Relaxed structures from a DFT study of these cases:
- the sublimation Rh2(C11H19N2)4(s) → Rh2(C11H19N2)4(g) (C11H19N2 has SMILES CC(C)(C)c1cc(C(C)(C)C)[n-]n1); molecular crystal, 2 formula units per primitive cell
- the sublimation 1/2 Rh2(C11H19N2)4(s) → RhC22H38N4(g) (C11H19N2 has SMILES CC(C)(C)c1cc(C(C)(C)C)[n-]n1); molecular crystal, 2 formula units per primitive cell
- gaseous Rh2(C11H19N2)4 in the saturated vapor over solid Rh2(C11H19N2)4 (C11H19N2 has SMILES CC(C)(C)c1cc(C(C)(C)C)[n-]n1); molecular crystal, 2 formula units per primitive cell
- gaseous RhC22H38N4 in the saturated vapor over solid Rh2(C11H19N2)4 (C11H19N2 has SMILES CC(C)(C)c1cc(C(C)(C)C)[n-]n1); molecular crystal, 2 formula units per primitive cell
- gaseous Rh2(C11H19N2)4 (C11H19N2 has SMILES CC(C)(C)c1cc(C(C)(C)C)[n-]n1); 2 formula units per primitive cell
- gaseous RhC22H38N4, the monomer of Rh2(C11H19N2)4 (C11H19N2 has SMILES CC(C)(C)c1cc(C(C)(C)C)[n-]n1); 2 formula units per primitive cell

They can include metastable forms, forms that only their symmetry keeps from distorting, and reference structures, such as a clean host or a free molecule. Many lattices were held, and may come from another functional.

The crystal (Rh2(C11H19N2)4), relaxed in rev-vdW-DF2 with the lattice free:
{"group": "C2/c", "cell": {"a": 15.737, "b": 14.976, "c": 21.009, "beta": 110.27}, "sites": [["C", "4e", 0, 0.0248, 0.25], ["C", "4e", 0, 0.4747, 0.25], ["C", "8f", 0.0259, 0.2582, 0.5471], ["C", "8f", 0.028, 0.0313, 0.807], ["C", "8f", 0.0405, 0.0075, 0.606], ["C", "8f", 0.0501, 0.4693, 0.8034], ["C", "8f", 0.0502, 0.0066, 0.8808], ["C", "8f", 0.092, 0.0872, 0.3945], ["C", "8f", 0.1052, 0.4116, 0.3915], ["C", "8f", 0.1067, 0.2552, 0.1604], ["C", "8f", 0.1169, 0.0727, 0.9285], ["C", "8f", 0.1219, 0.2888, 0.5892], ["C", "8f", 0.1238, 0.495, 0.869], ["C", "8f", 0.1261, 0.3919, 0.5896], ["C", "8f", 0.1305, 0.4289, 0.9264], ["C", "8f", 0.1497, 0.2597, 0.6625], ["C", "8f", 0.188, 0.2509, 0.5569], ["C", "8f", 0.1947, 0.3939, 0.1571], ["C", "8f", 0.1986, 0.291, 0.1611], ["C", "8f", 0.2145, 0.4969, 0.8558], ["C", "8f", 0.2179, 0.2539, 0.0993], ["C", "8f", 0.2288, 0.2353, 0.7728], ["C", "8f", 0.2375, 0.2463, 0.709], ["H", "4e", 0, 0.0974, 0.25], ["H", "4e", 0, 0.4021, 0.25], ["H", "8f", 0.0046, 0.2901, 0.4967], ["H", "8f", 0.0225, 0.1853, 0.5397], ["H", "8f", 0.0234, 0.2773, 0.9287], ["H", "8f", 0.0303, 0.0121, 0.0532], ["H", "8f", 0.0403, 0.4101, 0.4006], ["H", "8f", 0.0461, 0.1383, 0.3631], ["H", "8f", 0.0532, 0.2711, 0.1118], ["H", "8f", 0.0683, 0.4296, 0.9392], ["H", "8f", 0.0716, 0.0744, 0.6156], ["H", "8f", 0.0818, 0.4201, 0.6152], ["H", "8f", 0.0871, 0.2855, 0.2011], ["H", "8f", 0.0889, 0.0394, 0.1403], ["H", "8f", 0.0924, 0.142, 0.9182], ["H", "8f", 0.1029, 0.3604, 0.3532], ["H", "8f", 0.105, 0.4185, 0.5374], ["H", "8f", 0.1067, 0.1054, 0.4481], ["H", "8f", 0.1091, 0.1822, 0.1671], ["H", "8f", 0.1254, 0.0577, 0.9818], ["H", "8f", 0.1417, 0.3601, 0.9123], ["H", "8f", 0.1454, 0.4156, 0.108], ["H", "8f", 0.1559, 0.0896, 0.384], ["H", "8f", 0.1598, 0.3931, 0.4389], ["H", "8f", 0.1668, 0.2707, 0.5032], ["H", "8f", 0.1677, 0.2797, 0.052], ["H", "8f", 0.1737, 0.4223, 0.1978], ["H", "8f", 0.1838, 0.0688, 0.9229], ["H", "8f", 0.188, 0.4467, 0.9723], ["H", "8f", 0.1896, 0.1773, 0.5594], ["H", "8f", 0.1955, 0.415, 0.6175], ["H", "8f", 0.2001, 0.2542, 0.3021], ["H", "8f", 0.2144, 0.45, 0.3195], ["H", "8f", 0.2145, 0.2256, 0.9], ["H", "8f", 0.2146, 0.1805, 0.0977], ["H", "8f", 0.2265, 0.4328, 0.8345], ["H", "8f", 0.2286, 0.0097, 0.5966], ["H", "8f", 0.2384, 0.078, 0.8375], ["H", "8f", 0.2426, 0.2244, 0.4176], ["N", "8f", 0.0178, 0.1167, 0.7849], ["N", "8f", 0.0301, 0.3839, 0.7829], ["N", "8f", 0.0916, 0.2562, 0.6969], ["N", "8f", 0.14, 0.2425, 0.7646], ["Rh", "8f", 0.0408, 0.25, 0.8077]]}

A free molecule (44 C, 76 H, 8 N and 2 Rh atoms), relaxed in rev-vdW-DF2:
130
pbc="F F F"
H -0.418 -3.018 4.215
H 0.604 -4.228 -2.967
H -0.604 4.228 2.967
H 0.418 3.018 -4.215
H -3.137 -3.77 3.367
H -4.314 -2.719 4.202
H -2.661 -2.879 4.838
H -3.74 -2.494 1.255
H -4.79 -1.352 2.137
H -3.448 -0.738 1.143
H -2.345 -0.388 4.785
H -4.008 -0.154 4.168
H -2.607 0.541 3.291
H 2.305 -2.228 5.011
H 3.456 -3.467 4.438
H 1.727 -3.859 4.572
H 3.295 -0.715 3.227
H 4.323 -2.016 2.567
H 3.185 -1.156 1.502
H 1.655 -4.592 2.172
H 3.398 -4.244 1.975
H 2.194 -3.515 0.863
H -2.149 -3.886 -3.959
H -3.242 -4.918 -2.994
H -1.494 -5.246 -3.005
H -2.01 -3.706 0.38
H -1.406 -5.13 -0.498
H -3.166 -4.823 -0.414
H -4.196 -2.97 -1.709
H -3.111 -1.748 -1.002
H -3.228 -1.915 -2.774
H 2.605 -0.462 -3.304
H 2.403 -1.848 -4.399
H 4.046 -1.339 -3.911
H 3.349 -4.518 -1.94
H 4.479 -3.749 -3.088
H 2.842 -4.195 -3.62
H 3.87 -2.581 -0.381
H 3.49 -0.905 -0.86
H 4.87 -1.749 -1.603
H -2.183 3.502 -0.942
H -1.97 4.966 0.045
H -3.609 4.493 -0.495
H -3.474 3.613 3.205
H -4.368 4.548 1.974
H -2.725 5.04 2.439
H -4.011 1.563 1.804
H -3.417 1.431 0.126
H -4.761 2.534 0.507
H 2.275 4.792 2.694
H 3.131 4.12 4.109
H 1.377 4.4 4.186
H 1.588 0.666 3.867
H 0.974 2.013 4.852
H 2.729 1.669 4.819
H 4.087 2.185 2.805
H 3.038 1.223 1.736
H 3.369 2.933 1.352
H -3.08 0.42 -2.019
H -4.167 0.917 -3.339
H -3.499 2.142 -2.225
H -1.586 -0.745 -3.853
H -1.031 0.224 -5.237
H -2.767 -0.175 -5.076
H -1.558 2.674 -5.404
H -2.486 3.497 -4.121
H -3.296 2.349 -5.223
H 3.343 1.474 -0.627
H 4.633 2.452 -1.366
H 3.944 1.067 -2.256
H 1.998 3.719 -0.301
H 1.722 4.756 -1.719
H 3.377 4.573 -1.066
H 2.492 4.064 -4.007
H 3.318 2.502 -4.257
H 4.154 3.837 -3.417
C -0.331 -2.388 3.336
C 0.478 -3.346 -2.348
C -0.478 3.346 2.348
C 0.331 2.388 -3.336
C -1.38 -1.76 2.645
C 0.853 -2.042 2.664
C -0.727 -2.854 -1.821
C 1.488 -2.472 -1.916
C -1.449 2.749 1.53
C 0.689 2.577 2.208
C -0.797 1.654 -2.937
C 1.324 2.148 -2.372
N -0.844 -1.084 1.605
N 0.523 -1.235 1.633
N -0.447 -1.734 -1.122
N 0.911 -1.515 -1.158
N -0.889 1.669 0.943
N 0.425 1.58 1.337
N -0.492 1.019 -1.785
N 0.813 1.3 -1.454
C -3.255 -2.822 3.914
C -3.753 -1.551 1.821
C -2.959 -0.326 3.872
C 2.44 -3.063 4.306
C 3.322 -1.557 2.52
C 2.385 -3.812 1.907
C -2.248 -4.443 -3.014
C -2.177 -4.343 -0.503
C -3.219 -2.472 -1.826
C 3.004 -1.454 -3.566
C 3.425 -3.802 -2.773
C 3.841 -1.883 -1.23
C -2.636 4.109 -0.143
C -3.374 4.17 2.26
C -3.807 2.13 0.884
C 2.197 4.076 3.527
C 1.809 1.688 4.211
C 3.185 2.224 2.172
C -3.273 1.21 -2.763
C -1.854 0.092 -4.517
C -2.366 2.548 -4.667
C 3.704 1.898 -1.578
C 2.428 4.046 -1.261
C 3.182 3.337 -3.552
C -2.832 -1.627 3.046
C 2.246 -2.598 2.855
C -2.09 -3.511 -1.803
C 2.935 -2.409 -2.351
C -2.815 3.272 1.145
C 1.97 2.647 3.009
C -2.073 1.388 -3.704
C 2.659 2.837 -2.197
Rh -1.145 -0.056 -0.154
Rh 1.145 0.056 0.154

A free molecule (22 C, 38 H, 4 N and 1 Rh atoms, net moment 1 μB), relaxed in rev-vdW-DF2:
65
pbc="F F F"
H 3.7 -0.231 3.118
H -4.025 0.144 -2.827
H 5.791 0.982 2.268
H 6.99 0.346 1.115
H 5.94 -0.779 2.012
H 4.53 -0.78 -1.496
H 5.194 -1.816 -0.208
H 6.266 -0.685 -1.081
H 6.054 1.822 -0.717
H 4.317 1.746 -1.128
H 4.833 2.468 0.416
H -4.963 1.776 0.332
H -6.381 0.713 0.552
H -5.743 1.025 -1.084
H -3.658 0.328 2.001
H -3.516 -1.421 1.739
H -5.1 -0.715 2.181
H -4.613 -2.504 -0.312
H -5.535 -1.506 -1.465
H -6.177 -1.791 0.174
H -0.832 0.836 2.254
H 0.212 1.647 3.462
H -1.105 0.565 3.998
H 1.974 -1.529 4.579
H 0.516 -0.841 5.337
H 1.856 0.231 4.863
H 0.486 -2.637 2.777
H -0.675 -1.627 1.861
H -0.944 -1.948 3.598
H 0.801 1.05 -2.547
H 1.063 0.533 -4.176
H 0.603 -0.785 -3.083
H -0.942 2.683 -3.195
H -2.325 2.229 -4.219
H -0.68 2.262 -4.915
H -2.591 -0.196 -5.01
H -1.404 -1.429 -4.519
H -0.944 -0.156 -5.688
N 2.476 0.115 0.101
N -2.065 -0.129 -0.153
Rh 0.716 0.165 -0.967
C 3.094 -0.148 2.221
C -3.205 0.095 -2.115
C 3.555 0.086 0.908
C -3.286 -0.134 -0.704
C 1.682 -0.253 2.147
C -1.859 0.241 -2.375
N 1.364 -0.088 0.859
N -1.193 0.098 -1.169
C 5.974 0.202 1.512
C 5.253 -0.817 -0.667
C 5.043 1.664 -0.306
C -5.459 0.863 -0.032
C -4.178 -0.553 1.599
C -5.256 -1.616 -0.406
C -0.332 0.718 3.227
C 1.288 -0.667 4.572
C -0.173 -1.756 2.832
C 0.412 0.276 -3.325
C -1.265 2.02 -4.012
C -1.529 -0.367 -4.778
C 4.952 0.282 0.37
C -4.531 -0.36 0.118
C 0.627 -0.49 3.199
C -1.074 0.54 -3.621

A free molecule (22 C, 38 H, 4 N and 1 Rh atoms, net moment 1 μB), relaxed in rev-vdW-DF2:
65
pbc="F F F"
H -3.464 0.587 3.642
H 3.503 -0.597 -3.603
H -3.824 3.109 3.453
H -2.704 4.412 3.923
H -2.531 2.792 4.644
H -0.08 2.751 3.891
H -0.281 4.378 3.179
H 0.329 3.028 2.179
H -2.122 4.82 1.487
H -1.526 3.475 0.474
H -3.229 3.508 0.994
H 1.994 -4.821 -1.459
H 1.341 -3.46 -0.503
H 3.081 -3.528 -0.878
H 2.793 -4.435 -3.834
H 3.888 -3.144 -3.281
H 2.704 -2.819 -4.578
H 0.203 -2.724 -4.032
H -0.354 -2.988 -2.361
H 0.313 -4.352 -3.304
H -2.826 -2.568 0.21
H -4.402 -1.942 0.757
H -3.94 -3.63 1.119
H -3.537 -1.883 4.44
H -4.347 -3.222 3.591
H -4.824 -1.541 3.251
H -1.272 -2.789 3.649
H -0.982 -3.066 1.914
H -2.11 -4.124 2.808
H 4.273 2.012 -0.636
H 2.652 2.633 -0.237
H 3.823 3.68 -1.089
H 0.946 3.055 -2.097
H 1.376 2.726 -3.795
H 2.131 4.098 -2.935
H 3.704 1.831 -4.375
H 4.894 1.531 -3.077
H 4.436 3.199 -3.501
N -1.155 0.886 1.357
N 1.134 -0.88 -1.378
Rh -0.015 0.004 -0.015
C -2.728 0.462 2.854
C 2.745 -0.467 -2.837
C -1.917 1.475 2.292
C 1.919 -1.476 -2.29
C -2.394 -0.743 2.196
C 2.397 0.742 -2.193
N -1.441 -0.443 1.299
N 1.42 0.449 -1.32
C -2.778 3.333 3.717
C -0.374 3.298 2.981
C -2.198 3.736 1.305
C 2.075 -3.738 -1.274
C 2.865 -3.355 -3.629
C 0.409 -3.273 -3.1
C -3.561 -2.599 1.028
C -3.967 -2.195 3.476
C -1.749 -3.089 2.703
C 3.45 2.648 -0.995
C 1.772 3.062 -2.824
C 4.055 2.172 -3.388
C -1.822 2.954 2.579
C 1.824 -2.954 -2.577
C -2.92 -2.149 2.356
C 2.922 2.148 -2.354

A free molecule (22 C, 38 H, 4 N and 1 Rh atoms, net moment 3 μB), relaxed in rev-vdW-DF2:
65
pbc="F F F"
H 3.114 -0.818 3.186
H -4.142 0.016 -1.591
H 3.175 1.333 4.565
H 4.379 2.637 4.429
H 4.763 1.011 3.814
H 4.136 3.058 0.7
H 5.331 2.033 1.534
H 4.948 3.654 2.18
H 2.694 4.111 3.252
H 1.871 3.524 1.773
H 1.466 2.818 3.358
H -1.236 3.709 -1.212
H -2.487 4.455 -0.173
H -2.925 3.801 -1.777
H -0.594 2.151 0.702
H -1.832 1.124 1.47
H -1.859 2.891 1.726
H -4.274 1.246 0.674
H -4.721 2.343 -0.663
H -4.254 3.009 0.921
H -0.106 -2.073 -0.093
H -0.374 -2.181 1.668
H -0.111 -3.67 0.7
H 3.166 -3.264 2.515
H 1.797 -4.361 2.205
H 1.561 -2.908 3.212
H 3.544 -3.05 -0.01
H 2.201 -2.558 -1.073
H 2.173 -4.164 -0.292
H -0.51 -2.693 -3.121
H -1.75 -3.899 -3.565
H -1.678 -3.262 -1.898
H -1.305 -1.214 -5.055
H -3.019 -0.742 -5.175
H -2.542 -2.438 -5.471
H -4.696 -1.566 -3.431
H -4.145 -2.57 -2.061
H -4.175 -3.244 -3.71
N 2.239 1.111 0.635
N -1.017 1.046 -1.741
Rh 0.652 -0.274 -1.32
C 2.744 -0.397 2.256
C -3.082 0.167 -1.769
C 2.811 0.971 1.836
C -2.269 1.182 -1.233
C 2.099 -1.063 1.234
C -2.236 -0.634 -2.553
N 1.806 -0.123 0.259
N -0.988 -0.079 -2.537
C 3.959 1.757 3.918
C 4.522 2.765 1.686
C 2.287 3.221 2.745
C -2.287 3.645 -0.894
C -1.655 2.099 0.987
C -4.042 2.21 0.194
C 0.193 -2.619 0.832
C 2.082 -3.305 2.326
C 2.454 -3.108 -0.149
C -1.555 -2.998 -2.96
C -2.335 -1.545 -4.859
C -3.972 -2.335 -3.123
C 3.395 2.166 2.551
C -2.573 2.277 -0.241
C 1.713 -2.512 1.065
C -2.529 -1.872 -3.363

A free molecule (22 C, 38 H, 4 N and 1 Rh atoms, net moment 3 μB), relaxed in rev-vdW-DF2:
65
pbc="F F F"
H -2.207 -3.127 2.727
H 3.039 1.917 -2.913
H -0.476 -4.746 1.639
H -0.778 -5.674 0.149
H -2.15 -5.042 1.091
H -1.981 -2.772 -1.924
H -3.044 -3.861 -0.996
H -1.678 -4.535 -1.93
H 0.711 -4.125 -1.186
H 0.422 -2.361 -1.159
H 1.05 -3.181 0.293
H -0.721 4.541 -1.974
H -0.682 5.016 -3.698
H 0.8 5.115 -2.704
H -1.698 2.28 -2.648
H -0.842 1.248 -3.822
H -1.631 2.756 -4.368
H 1.354 2.07 -4.882
H 2.018 3.663 -4.425
H 0.523 3.563 -5.387
H -1.467 1.479 3.31
H -0.787 0.17 4.311
H -2.06 1.234 4.977
H -2.238 -1.857 4.92
H -3.909 -1.975 4.301
H -3.498 -0.762 5.539
H -4.866 -0.101 2.834
H -3.857 1.308 2.423
H -4.44 1.087 4.099
H 2.364 -0.658 0.972
H 4.042 -1.237 0.754
H 2.881 -1.312 -0.602
H 3.285 1.593 1.783
H 4.424 2.512 0.768
H 4.952 0.992 1.543
H 5.152 1.573 -1.504
H 4.512 0.004 -2.067
H 5.656 0.065 -0.703
N -1.527 -1.101 0.227
N 0.439 2.266 -0.933
Rh -0.689 0.939 0.165
C -2.049 -2.296 2.048
C 2.309 1.921 -2.11
C -1.537 -2.358 0.739
C 1.001 2.43 -2.164
C -2.298 -0.938 2.309
C 2.474 1.398 -0.817
N -1.992 -0.244 1.182
N 1.332 1.634 -0.114
C -1.125 -4.821 0.752
C -2.003 -3.684 -1.309
C 0.365 -3.284 -0.564
C -0.113 4.527 -2.89
C -1.063 2.291 -3.546
C 1.088 3.092 -4.568
C -1.71 0.719 4.067
C -3.129 -1.274 4.637
C -4.068 0.563 3.203
C 3.205 -0.714 0.264
C 4.104 1.499 1.056
C 4.806 0.581 -1.176
C -1.078 -3.536 -0.084
C 0.238 3.079 -3.29
C -2.8 -0.243 3.55
C 3.646 0.696 -0.179
